Relaxed surfaces of Mg26O25 (P4/mmm)

Miller indices refer to the conventional cell with roughly a = 3.0 Å, c = 54.9 Å. A slab's termination, or an adsorbate's site, needn't be the most stable one. Unless it was free, the lattice is the bulk crystal's, which may come from another functional.

A (001) slab (26 Mg and 25 O atoms), relaxed in r2SCAN with the first 43 atoms held:
51
Lattice="2.9742 0 0 0 2.9742 0 0 0 67.0078" pbc="T T F"
Mg 0 0 11.494
O 1.487 1.487 11.492
O 0 0 13.595
Mg 1.487 1.487 13.594
Mg 0 0 15.696
O 1.487 1.487 15.696
O 0 0 17.798
Mg 1.487 1.487 17.798
Mg 0 0 19.9
O 1.487 1.487 19.9
O 0 0 22.002
Mg 1.487 1.487 22.002
Mg 0 0 24.104
O 1.487 1.487 24.104
O 0 0 26.206
Mg 1.487 1.487 26.206
Mg 0 0 28.308
O 1.487 1.487 28.308
O 0 0 30.411
Mg 1.487 1.487 30.411
Mg 0 0 32.513
O 1.487 1.487 32.513
O 0 0 34.615
Mg 1.487 1.487 34.615
Mg 0 0 36.718
O 1.487 1.487 36.718
O 0 0 38.82
Mg 1.487 1.487 38.82
Mg 0 0 40.922
O 1.487 1.487 40.922
O 0 0 43.025
Mg 1.487 1.487 43.024
Mg 0 0 45.127
O 1.487 1.487 45.127
O 0 0 47.229
Mg 1.487 1.487 47.229
Mg 0 0 49.331
O 1.487 1.487 49.331
O 0 0 51.433
Mg 1.487 1.487 51.433
Mg 0 0 53.535
O 1.487 1.487 53.535
Mg 1.487 1.487 55.636
Mg 0 0 7.085
O 0 0 9.387
Mg 1.487 1.487 9.387
O 0 0 55.637
Mg 0 0 57.742
O 1.487 1.487 57.734
Mg 1.487 1.487 59.817
O 0 0 59.86

A (113) slab (130 Mg and 125 O atoms), relaxed in r2SCAN with the first 140 atoms held:
255
Lattice="4.2062 0 0 2.1031 55.272 0 0 0 28.4379" pbc="T T F"
Mg 2.103 48.046 11.41
O 4.206 48.046 11.41
O 2.103 11.811 11.48
Mg 4.206 11.811 11.48
O 2.103 31.1 11.579
Mg 4.206 31.102 11.58
O 2.103 50.135 11.65
Mg 4.206 50.135 11.65
Mg 2.103 13.899 11.72
O 4.206 13.899 11.72
Mg 2.103 33.188 11.819
O 4.206 33.188 11.819
Mg 2.103 52.223 11.89
O 4.206 52.223 11.89
O 2.103 15.988 11.96
Mg 4.206 15.987 11.96
O 2.103 35.276 12.059
Mg 4.206 35.276 12.059
O 2.103 54.312 12.13
Mg 4.206 54.312 12.13
Mg 2.103 18.075 12.2
O 4.206 18.076 12.2
Mg 2.103 37.364 12.299
O 4.206 37.364 12.299
O 2.103 1.128 12.37
Mg 4.206 1.128 12.37
O 2.103 20.163 12.44
Mg 4.206 20.163 12.44
O 2.103 39.452 12.539
Mg 4.206 39.452 12.539
Mg 2.103 3.217 12.61
O 4.206 3.217 12.61
Mg 2.103 22.25 12.68
O 4.206 22.252 12.68
O 2.103 5.305 12.85
Mg 4.206 5.305 12.85
Mg 2.103 41.541 12.779
O 4.206 41.541 12.779
O 2.103 24.338 12.92
Mg 4.206 24.347 12.921
O 2.103 43.629 13.019
Mg 4.206 43.629 13.019
Mg 2.103 7.394 13.09
O 4.206 7.394 13.09
Mg 2.103 26.556 13.174
O 2.103 9.482 13.329
Mg 4.206 9.482 13.329
Mg 2.103 45.717 13.259
O 4.206 45.717 13.259
O 2.103 28.773 13.429
Mg 4.206 28.764 13.428
O 2.103 47.806 13.499
Mg 4.206 47.806 13.499
Mg 2.103 11.571 13.569
O 4.206 11.571 13.569
Mg 2.103 30.862 13.669
O 4.206 30.86 13.669
Mg 2.103 49.894 13.739
O 4.206 49.894 13.739
O 2.103 13.659 13.809
Mg 4.206 13.659 13.809
O 2.103 32.948 13.909
Mg 4.206 32.948 13.909
Mg 2.103 15.747 14.049
O 4.206 15.747 14.049
O 2.103 51.983 13.979
Mg 4.206 51.983 13.979
Mg 2.103 35.036 14.149
O 4.206 35.036 14.149
Mg 2.103 54.072 14.219
O 4.206 54.072 14.219
O 2.103 17.836 14.289
Mg 4.206 17.835 14.289
O 2.103 37.124 14.389
Mg 4.206 37.124 14.389
Mg 2.103 0.888 14.459
O 4.206 0.888 14.459
Mg 2.103 19.923 14.529
O 4.206 19.923 14.529
Mg 2.103 39.212 14.629
O 4.206 39.212 14.629
O 2.103 2.977 14.699
Mg 4.206 2.977 14.699
O 2.103 22.012 14.769
Mg 4.206 22.009 14.769
Mg 2.103 5.065 14.939
O 4.206 5.065 14.939
O 2.103 41.301 14.868
Mg 4.206 41.301 14.868
Mg 2.103 24.107 15.01
O 4.206 24.098 15.009
Mg 2.103 43.389 15.108
O 4.206 43.389 15.108
O 2.103 7.154 15.179
Mg 4.206 7.154 15.179
Mg 4.206 26.316 15.264
O 2.103 45.477 15.348
Mg 4.206 45.477 15.348
Mg 2.103 9.242 15.419
O 4.206 9.242 15.419
Mg 2.103 28.524 15.517
O 4.206 28.533 15.518
Mg 2.103 47.566 15.588
O 4.206 47.566 15.588
O 2.103 11.331 15.659
Mg 4.206 11.331 15.659
O 2.103 30.619 15.758
Mg 4.206 30.622 15.758
O 2.103 49.654 15.828
Mg 4.206 49.654 15.828
Mg 2.103 13.419 15.899
O 4.206 13.419 15.899
Mg 2.103 32.708 15.998
O 4.206 32.708 15.998
O 2.103 15.507 16.139
Mg 4.206 15.507 16.139
Mg 2.103 51.743 16.068
O 4.206 51.743 16.068
O 2.103 34.796 16.238
Mg 4.206 34.796 16.238
O 2.103 53.832 16.308
Mg 4.206 53.832 16.308
Mg 2.103 17.595 16.379
O 4.206 17.596 16.379
O 2.103 0.648 16.548
Mg 4.206 0.648 16.548
Mg 2.103 36.884 16.478
O 4.206 36.884 16.478
O 2.103 19.683 16.618
Mg 4.206 19.683 16.619
O 2.103 38.972 16.718
Mg 4.206 38.972 16.718
Mg 2.103 2.737 16.788
O 4.206 2.737 16.788
Mg 2.103 21.769 16.858
O 4.206 21.772 16.858
O 2.103 4.825 17.028
Mg 4.206 4.825 17.028
Mg 2.103 41.061 16.958
O 4.206 41.061 16.958
Mg 2.103 29.826 7.092
O 4.206 29.821 7.076
O 2.103 31.798 7.396
Mg 4.206 31.791 7.403
O 4.206 33.805 7.639
Mg 2.103 33.807 7.678
O 2.103 35.842 7.877
Mg 4.206 35.842 7.919
O 4.206 37.897 8.111
Mg 2.103 37.897 8.154
O 2.103 39.965 8.346
Mg 4.206 39.964 8.39
Mg 2.103 42.039 8.627
O 4.206 42.041 8.584
O 2.103 44.122 8.822
Mg 2.103 27.147 8.901
Mg 4.206 44.119 8.865
O 2.103 29.306 9.132
Mg 4.206 29.385 9.068
Mg 2.103 46.203 9.103
O 4.206 46.205 9.061
O 2.103 48.29 9.3
Mg 4.206 48.289 9.342
Mg 2.103 31.447 9.478
O 4.206 31.419 9.501
O 4.206 50.377 9.54
Mg 2.103 50.375 9.582
Mg 4.206 33.498 9.744
O 2.103 33.49 9.752
O 2.103 52.465 9.78
Mg 4.206 52.463 9.822
Mg 2.103 35.567 9.986
O 4.206 35.56 9.988
O 4.206 54.554 10.02
Mg 2.103 54.551 10.062
O 2.103 37.634 10.223
Mg 4.206 37.638 10.221
Mg 2.103 1.367 10.302
O 4.206 1.37 10.26
O 2.103 3.458 10.5
Mg 4.206 3.455 10.542
Mg 2.103 39.715 10.456
O 4.206 39.711 10.459
O 4.206 5.547 10.739
O 2.103 41.792 10.697
Mg 4.206 41.795 10.693
Mg 2.103 5.543 10.782
Mg 2.103 43.878 10.93
O 4.206 43.876 10.936
O 2.103 7.635 10.98
Mg 4.206 7.631 11.021
Mg 4.206 26.941 10.973
O 4.206 9.726 11.211
O 2.103 45.96 11.176
Mg 4.206 45.962 11.167
Mg 2.103 9.718 11.266
O 4.206 29.032 11.28
Mg 2.103 29.063 11.294
Mg 4.206 23.809 17.231
O 2.103 23.888 17.191
O 2.103 43.144 17.226
Mg 4.206 43.154 17.172
Mg 2.103 6.91 17.271
O 4.206 6.91 17.262
Mg 2.103 45.241 17.418
O 2.103 8.995 17.502
Mg 4.206 8.995 17.509
Mg 2.103 25.977 17.504
O 4.206 45.235 17.458
Mg 2.103 11.079 17.746
O 4.206 11.078 17.741
O 2.103 47.323 17.698
Mg 4.206 47.329 17.656
Mg 2.103 49.417 17.896
O 4.206 49.412 17.938
O 2.103 13.159 17.979
Mg 4.206 13.159 17.983
Mg 4.206 51.506 18.136
Mg 2.103 15.236 18.219
O 4.206 15.237 18.216
O 2.103 51.5 18.178
Mg 2.103 53.594 18.376
O 4.206 53.588 18.418
O 2.103 17.308 18.453
Mg 4.206 17.306 18.456
Mg 2.103 0.41 18.616
O 4.206 0.405 18.658
Mg 2.103 19.369 18.7
O 4.206 19.369 18.691
O 2.103 2.493 18.898
Mg 4.206 2.498 18.856
O 2.103 21.419 18.933
Mg 4.206 21.406 18.956
Mg 2.103 4.584 19.096
O 4.206 4.58 19.138
Mg 4.206 6.67 19.334
Mg 2.103 23.443 19.323
O 4.206 23.442 19.254
O 2.103 6.666 19.377
O 4.206 8.749 19.615
Mg 2.103 8.754 19.573
Mg 4.206 10.835 19.811
O 2.103 10.829 19.854
Mg 2.103 12.91 20.049
O 4.206 12.905 20.092
O 2.103 14.974 20.329
Mg 4.206 14.978 20.286
Mg 2.103 17.035 20.525
O 4.206 17.03 20.567
O 2.103 19.071 20.809
Mg 4.206 19.072 20.771
Mg 2.103 21.102 21.039
O 4.206 21.081 21.068
Mg 4.206 23.079 21.236
O 2.103 23.116 21.315

A (111) slab (130 Mg and 125 O atoms), relaxed in r2SCAN with the first 98 atoms held:
255
Lattice="4.2062 0 0 2.1031 54.9509 0 0 0 24.7427" pbc="T T F"
O 2.103 1.94 10.393
Mg 4.206 1.94 10.393
Mg 2.103 4.041 10.473
O 4.206 4.041 10.473
O 2.103 6.141 10.554
Mg 4.206 6.141 10.554
Mg 2.103 8.242 10.634
O 4.206 8.242 10.634
O 2.103 10.343 10.715
Mg 4.206 10.343 10.715
Mg 2.103 12.443 10.795
O 4.206 12.443 10.795
O 2.103 14.544 10.876
Mg 4.206 14.544 10.876
Mg 2.103 16.644 10.956
O 4.206 16.644 10.956
O 2.103 18.745 11.036
Mg 4.206 18.744 11.036
Mg 2.103 20.845 11.117
O 4.206 20.844 11.117
O 2.103 22.945 11.197
Mg 4.206 22.943 11.197
O 4.206 25.044 11.278
Mg 2.103 25.053 11.278
Mg 4.206 27.274 11.363
Mg 2.103 29.495 11.448
O 4.206 29.504 11.449
O 2.103 31.603 11.529
Mg 4.206 31.606 11.529
Mg 2.103 33.704 11.609
O 4.206 33.704 11.609
O 2.103 35.804 11.69
Mg 4.206 35.804 11.69
Mg 2.103 37.904 11.77
O 4.206 37.904 11.77
O 2.103 40.005 11.851
Mg 4.206 40.005 11.851
Mg 2.103 42.105 11.931
O 4.206 42.105 11.931
O 2.103 44.206 12.012
Mg 4.206 44.206 12.012
Mg 2.103 46.307 12.092
O 4.206 46.306 12.092
O 2.103 48.407 12.172
Mg 4.206 48.407 12.172
Mg 2.103 50.508 12.253
O 4.206 50.508 12.253
O 2.103 52.609 12.333
Mg 4.206 52.609 12.333
Mg 2.103 54.709 12.414
O 4.206 54.709 12.414
Mg 2.103 1.859 12.494
O 4.206 1.859 12.494
O 2.103 3.96 12.575
Mg 4.206 3.96 12.575
Mg 2.103 6.061 12.655
O 4.206 6.061 12.655
O 2.103 8.162 12.736
Mg 4.206 8.161 12.736
Mg 2.103 10.262 12.816
O 4.206 10.262 12.816
O 2.103 12.363 12.897
Mg 4.206 12.363 12.897
Mg 2.103 14.463 12.977
O 4.206 14.463 12.977
O 2.103 16.564 13.058
Mg 4.206 16.564 13.058
Mg 2.103 18.664 13.138
O 4.206 18.664 13.138
O 2.103 20.764 13.218
Mg 4.206 20.764 13.218
Mg 2.103 22.862 13.299
O 4.206 22.865 13.299
O 2.103 24.964 13.379
Mg 4.206 24.973 13.38
Mg 2.103 27.194 13.465
Mg 4.206 29.415 13.55
O 2.103 29.424 13.55
Mg 2.103 31.525 13.631
O 4.206 31.523 13.63
O 2.103 33.624 13.711
Mg 4.206 33.623 13.711
Mg 2.103 35.724 13.791
O 4.206 35.723 13.791
O 2.103 37.824 13.872
Mg 4.206 37.824 13.872
Mg 2.103 39.924 13.952
O 4.206 39.924 13.952
O 2.103 42.025 14.033
Mg 4.206 42.025 14.033
Mg 2.103 44.125 14.113
O 4.206 44.125 14.113
O 2.103 46.226 14.194
Mg 4.206 46.226 14.194
Mg 2.103 48.327 14.274
O 4.206 48.327 14.274
O 2.103 50.427 14.355
Mg 4.206 50.427 14.355
Mg 4.206 27.912 6.692
Mg 2.103 29.888 7.247
O 4.206 29.851 7.239
O 2.103 31.898 7.321
Mg 4.206 31.9 7.358
Mg 2.103 33.949 7.44
O 4.206 33.947 7.402
O 2.103 36.017 7.476
Mg 4.206 36.017 7.517
Mg 2.103 38.098 7.594
O 4.206 38.098 7.553
O 2.103 40.187 7.631
Mg 4.206 40.187 7.673
O 4.206 42.28 7.71
Mg 2.103 42.28 7.752
O 2.103 44.376 7.79
Mg 4.206 44.376 7.832
Mg 2.103 46.473 7.912
O 4.206 46.473 7.87
O 2.103 48.572 7.95
Mg 4.206 48.572 7.993
O 4.206 50.671 8.03
Mg 2.103 50.672 8.073
O 2.103 52.771 8.111
Mg 4.206 52.771 8.153
Mg 2.103 54.872 8.234
O 4.206 54.871 8.191
Mg 2.103 2.022 8.313
O 4.206 2.02 8.271
O 2.103 4.121 8.351
Mg 4.206 4.121 8.393
O 4.206 6.222 8.432
Mg 2.103 6.222 8.474
O 2.103 8.323 8.512
Mg 4.206 8.322 8.554
Mg 2.103 10.421 8.634
O 4.206 10.423 8.593
O 2.103 12.523 8.673
Mg 4.206 12.521 8.715
Mg 2.103 14.62 8.795
O 4.206 14.623 8.754
O 2.103 16.721 8.834
Mg 4.206 16.716 8.876
O 4.206 18.816 8.915
Mg 2.103 27.129 8.94
Mg 2.103 18.81 8.956
O 2.103 20.906 8.997
Mg 4.206 20.896 9.036
Mg 2.103 22.972 9.117
O 4.206 22.983 9.08
Mg 4.206 25.014 9.173
O 2.103 25.057 9.183
O 2.103 29.629 9.315
Mg 4.206 29.626 9.321
Mg 2.103 31.739 9.438
O 4.206 31.733 9.445
O 2.103 33.826 9.526
Mg 4.206 33.829 9.519
Mg 2.103 35.917 9.595
O 4.206 35.914 9.602
O 2.103 38.005 9.679
Mg 4.206 38.007 9.672
Mg 2.103 40.1 9.75
O 4.206 40.098 9.757
O 2.103 42.194 9.836
Mg 4.206 42.196 9.829
Mg 2.103 44.293 9.908
O 4.206 44.291 9.916
O 2.103 46.39 9.996
Mg 4.206 46.392 9.988
Mg 2.103 48.491 10.068
O 4.206 48.489 10.076
Mg 4.206 50.591 10.149
O 2.103 50.589 10.156
Mg 2.103 52.691 10.229
O 4.206 52.689 10.236
O 2.103 54.79 10.317
Mg 4.206 54.791 10.308
Mg 2.103 52.528 14.439
O 4.206 52.528 14.43
O 2.103 54.629 14.511
Mg 4.206 54.628 14.518
O 2.103 1.778 14.591
Mg 4.206 1.777 14.599
Mg 2.103 3.877 14.679
O 4.206 3.878 14.672
O 2.103 5.978 14.752
Mg 4.206 5.977 14.759
Mg 2.103 8.076 14.839
O 4.206 8.077 14.832
O 2.103 10.175 14.912
Mg 4.206 10.175 14.919
Mg 2.103 12.272 14.998
O 4.206 12.272 14.992
O 2.103 14.367 15.071
Mg 4.206 14.367 15.077
O 4.206 16.459 15.148
Mg 2.103 16.459 15.154
O 2.103 18.549 15.223
Mg 4.206 18.548 15.229
Mg 2.103 20.639 15.308
O 4.206 20.638 15.296
O 2.103 22.742 15.377
Mg 4.206 22.726 15.395
Mg 2.103 24.872 15.618
O 4.206 24.925 15.571
Mg 2.103 29.427 15.648
O 4.206 29.378 15.644
Mg 4.206 27.257 15.686
O 2.103 31.471 15.749
Mg 4.206 31.481 15.71
Mg 2.103 33.565 15.792
O 4.206 33.554 15.832
O 2.103 35.648 15.913
Mg 4.206 35.655 15.871
O 4.206 37.745 15.994
Mg 2.103 37.75 15.952
Mg 4.206 39.848 16.032
O 2.103 39.844 16.074
Mg 2.103 41.947 16.113
O 4.206 41.944 16.155
O 2.103 44.044 16.235
Mg 4.206 44.047 16.193
Mg 2.103 46.147 16.274
O 4.206 46.145 16.316
O 2.103 48.245 16.396
Mg 4.206 48.247 16.354
Mg 2.103 50.346 16.434
O 4.206 50.347 16.477
Mg 4.206 52.447 16.513
O 2.103 52.447 16.557
Mg 2.103 54.548 16.594
O 4.206 54.547 16.636
Mg 2.103 1.697 16.674
O 4.206 1.696 16.717
O 2.103 3.796 16.797
Mg 4.206 3.797 16.755
Mg 2.103 5.896 16.835
O 4.206 5.895 16.878
Mg 4.206 7.995 16.915
O 2.103 7.994 16.958
Mg 2.103 10.092 16.995
O 4.206 10.091 17.038
O 2.103 12.186 17.118
Mg 4.206 12.187 17.075
Mg 2.103 14.279 17.154
O 4.206 14.278 17.197
Mg 4.206 16.365 17.231
O 2.103 16.364 17.274
Mg 2.103 18.443 17.307
O 4.206 18.441 17.349
O 2.103 20.503 17.423
Mg 4.206 20.503 17.381
O 4.206 22.534 17.494
Mg 2.103 22.551 17.478
Mg 4.206 24.529 17.613
O 2.103 24.544 17.651

A (112) slab (130 Mg and 125 O atoms), relaxed in r2SCAN with the first 105 atoms held:
255
Lattice="4.2062 0 0 0 55.0715 0 0 0 26.5621" pbc="T T F"
Mg 0 27.054 11.184
Mg 0 54.59 11.184
O 2.103 54.59 11.184
O 0 1.614 11.345
Mg 2.103 1.614 11.345
O 0 29.279 11.355
Mg 2.103 29.27 11.354
Mg 0 3.71 11.505
O 2.103 3.711 11.505
Mg 0 31.376 11.515
O 2.103 31.373 11.515
O 0 5.807 11.666
Mg 2.103 5.807 11.666
O 0 33.47 11.676
Mg 2.103 33.469 11.676
Mg 0 7.903 11.826
O 2.103 7.903 11.826
Mg 0 35.565 11.836
O 2.103 35.565 11.836
O 0 9.999 11.987
Mg 2.103 9.999 11.987
O 0 37.661 11.997
Mg 2.103 37.661 11.997
Mg 0 12.095 12.147
O 2.103 12.095 12.147
Mg 0 39.757 12.157
O 2.103 39.757 12.157
O 0 14.191 12.308
Mg 2.103 14.191 12.308
O 0 41.852 12.318
Mg 2.103 41.852 12.318
Mg 0 16.287 12.469
O 2.103 16.287 12.469
Mg 0 43.948 12.478
O 2.103 43.948 12.478
O 0 18.382 12.629
Mg 2.103 18.382 12.629
O 0 46.044 12.639
Mg 2.103 46.044 12.639
Mg 0 20.478 12.79
O 2.103 20.478 12.79
Mg 0 48.141 12.799
O 2.103 48.14 12.799
O 0 22.574 12.95
Mg 2.103 22.571 12.95
O 0 50.237 12.96
Mg 2.103 50.237 12.96
Mg 0 24.677 13.111
O 2.103 24.668 13.111
Mg 0 52.333 13.12
O 2.103 52.333 13.12
Mg 2.103 26.893 13.281
O 0 54.429 13.281
Mg 2.103 54.429 13.281
Mg 0 1.454 13.442
O 2.103 1.454 13.442
Mg 0 29.11 13.451
O 2.103 29.119 13.452
O 0 3.55 13.602
Mg 2.103 3.55 13.602
O 0 31.213 13.612
Mg 2.103 31.215 13.612
Mg 0 5.646 13.763
O 2.103 5.646 13.763
Mg 0 33.309 13.772
O 2.103 33.309 13.773
O 0 7.742 13.923
Mg 2.103 7.742 13.923
O 0 35.404 13.933
Mg 2.103 35.404 13.933
Mg 0 9.838 14.084
O 2.103 9.838 14.084
Mg 0 37.5 14.094
O 2.103 37.5 14.094
O 0 11.934 14.244
Mg 2.103 11.934 14.244
O 0 39.596 14.254
Mg 2.103 39.596 14.254
Mg 0 14.03 14.405
O 2.103 14.03 14.405
Mg 0 41.692 14.415
O 2.103 41.692 14.415
O 0 16.126 14.566
Mg 2.103 16.126 14.566
O 0 43.788 14.575
Mg 2.103 43.788 14.575
Mg 0 18.222 14.726
O 2.103 18.222 14.726
Mg 0 45.884 14.736
O 2.103 45.884 14.736
O 0 20.317 14.887
Mg 2.103 20.317 14.887
O 0 47.98 14.896
Mg 2.103 47.98 14.896
Mg 0 22.411 15.047
O 2.103 22.413 15.047
Mg 0 50.076 15.057
O 2.103 50.076 15.057
O 0 24.507 15.208
Mg 2.103 24.516 15.208
O 0 52.172 15.217
Mg 2.103 52.172 15.217
Mg 0 26.733 15.378
Mg 0 54.268 15.378
O 2.103 54.268 15.378
O 0 29.908 7.092
Mg 2.103 29.915 7.102
Mg 0 31.886 7.337
O 2.103 31.896 7.327
O 0 33.915 7.482
Mg 2.103 33.915 7.522
O 2.103 35.964 7.637
Mg 0 35.962 7.678
O 0 38.03 7.791
Mg 2.103 38.028 7.834
O 2.103 40.108 7.948
Mg 0 40.106 7.991
O 0 42.192 8.106
Mg 2.103 42.19 8.149
Mg 0 44.279 8.309
O 2.103 44.281 8.266
O 0 46.373 8.426
Mg 2.103 46.371 8.469
Mg 0 48.464 8.629
O 2.103 48.467 8.586
O 0 50.561 8.747
Mg 2.103 50.559 8.789
Mg 2.103 27.355 8.936
Mg 0 52.655 8.949
O 2.103 52.656 8.907
Mg 0 29.539 9.112
O 0 54.751 9.067
Mg 2.103 54.751 9.109
O 2.103 1.776 9.227
O 2.103 29.469 9.172
Mg 0 1.775 9.27
O 0 3.872 9.387
Mg 2.103 3.87 9.43
O 0 31.602 9.441
Mg 2.103 31.622 9.423
O 2.103 5.968 9.548
Mg 0 5.966 9.59
Mg 0 33.692 9.594
O 2.103 33.689 9.602
O 0 8.065 9.709
Mg 2.103 8.062 9.751
O 0 35.768 9.757
Mg 2.103 35.771 9.753
Mg 0 10.158 9.911
O 2.103 10.161 9.869
O 2.103 37.85 9.912
Mg 0 37.852 9.907
O 0 12.256 10.03
Mg 2.103 12.253 10.072
O 0 39.935 10.069
Mg 2.103 39.937 10.064
Mg 0 14.349 10.232
O 2.103 14.352 10.191
Mg 0 42.026 10.222
O 2.103 42.024 10.228
O 0 16.447 10.352
Mg 2.103 16.443 10.392
O 0 44.116 10.387
Mg 2.103 44.117 10.381
O 2.103 18.54 10.512
Mg 0 46.21 10.54
O 2.103 46.209 10.547
Mg 0 18.536 10.553
O 0 20.632 10.676
Mg 2.103 20.624 10.711
O 0 48.303 10.707
Mg 2.103 48.304 10.7
O 2.103 22.714 10.838
Mg 0 22.713 10.878
Mg 0 50.399 10.86
O 2.103 50.398 10.868
Mg 2.103 24.756 11.023
O 0 52.493 11.029
Mg 2.103 52.495 11.019
O 0 24.808 11.073
O 0 1.293 15.533
Mg 2.103 1.292 15.543
O 0 28.979 15.49
Mg 2.103 29.03 15.539
Mg 0 3.387 15.702
O 2.103 3.389 15.694
Mg 0 31.074 15.684
O 2.103 31.072 15.724
O 0 5.484 15.855
Mg 2.103 5.482 15.862
O 0 33.154 15.886
Mg 2.103 33.162 15.851
Mg 0 7.577 16.022
O 2.103 7.578 16.015
O 2.103 35.246 16.05
Mg 0 35.25 16.01
O 0 9.671 16.175
Mg 2.103 9.67 16.181
O 0 37.34 16.211
Mg 2.103 37.344 16.17
Mg 0 11.761 16.34
O 2.103 11.762 16.334
Mg 0 39.438 16.33
O 2.103 39.435 16.371
Mg 2.103 13.85 16.498
O 0 13.851 16.493
O 0 41.53 16.532
Mg 2.103 41.533 16.49
O 2.103 15.937 16.65
Mg 0 15.935 16.655
Mg 0 43.629 16.651
O 2.103 43.626 16.693
O 0 18.019 16.805
Mg 2.103 18.016 16.809
Mg 2.103 45.724 16.811
O 0 45.722 16.853
Mg 0 20.094 16.968
O 2.103 20.098 16.96
Mg 0 47.82 16.972
O 2.103 47.818 17.014
O 0 22.185 17.121
Mg 2.103 22.164 17.139
Mg 2.103 49.916 17.132
O 0 49.914 17.175
Mg 0 52.012 17.293
O 2.103 52.01 17.335
O 2.103 24.317 17.39
Mg 0 24.247 17.45
O 0 54.107 17.495
Mg 2.103 54.107 17.453
Mg 0 1.132 17.613
Mg 2.103 26.432 17.626
O 2.103 1.131 17.656
O 0 3.226 17.815
Mg 2.103 3.228 17.773
Mg 0 5.322 17.933
O 2.103 5.32 17.976
O 0 7.413 18.136
Mg 2.103 7.416 18.093
Mg 0 9.507 18.253
O 2.103 9.505 18.296
Mg 2.103 11.596 18.413
O 0 11.594 18.456
Mg 0 13.681 18.571
O 2.103 13.679 18.614
Mg 2.103 15.758 18.728
O 0 15.757 18.771
Mg 0 17.824 18.884
O 2.103 17.823 18.925
Mg 2.103 19.872 19.04
O 0 19.872 19.08
Mg 0 21.9 19.225
O 2.103 21.891 19.235
O 0 23.879 19.47
Mg 2.103 23.871 19.461
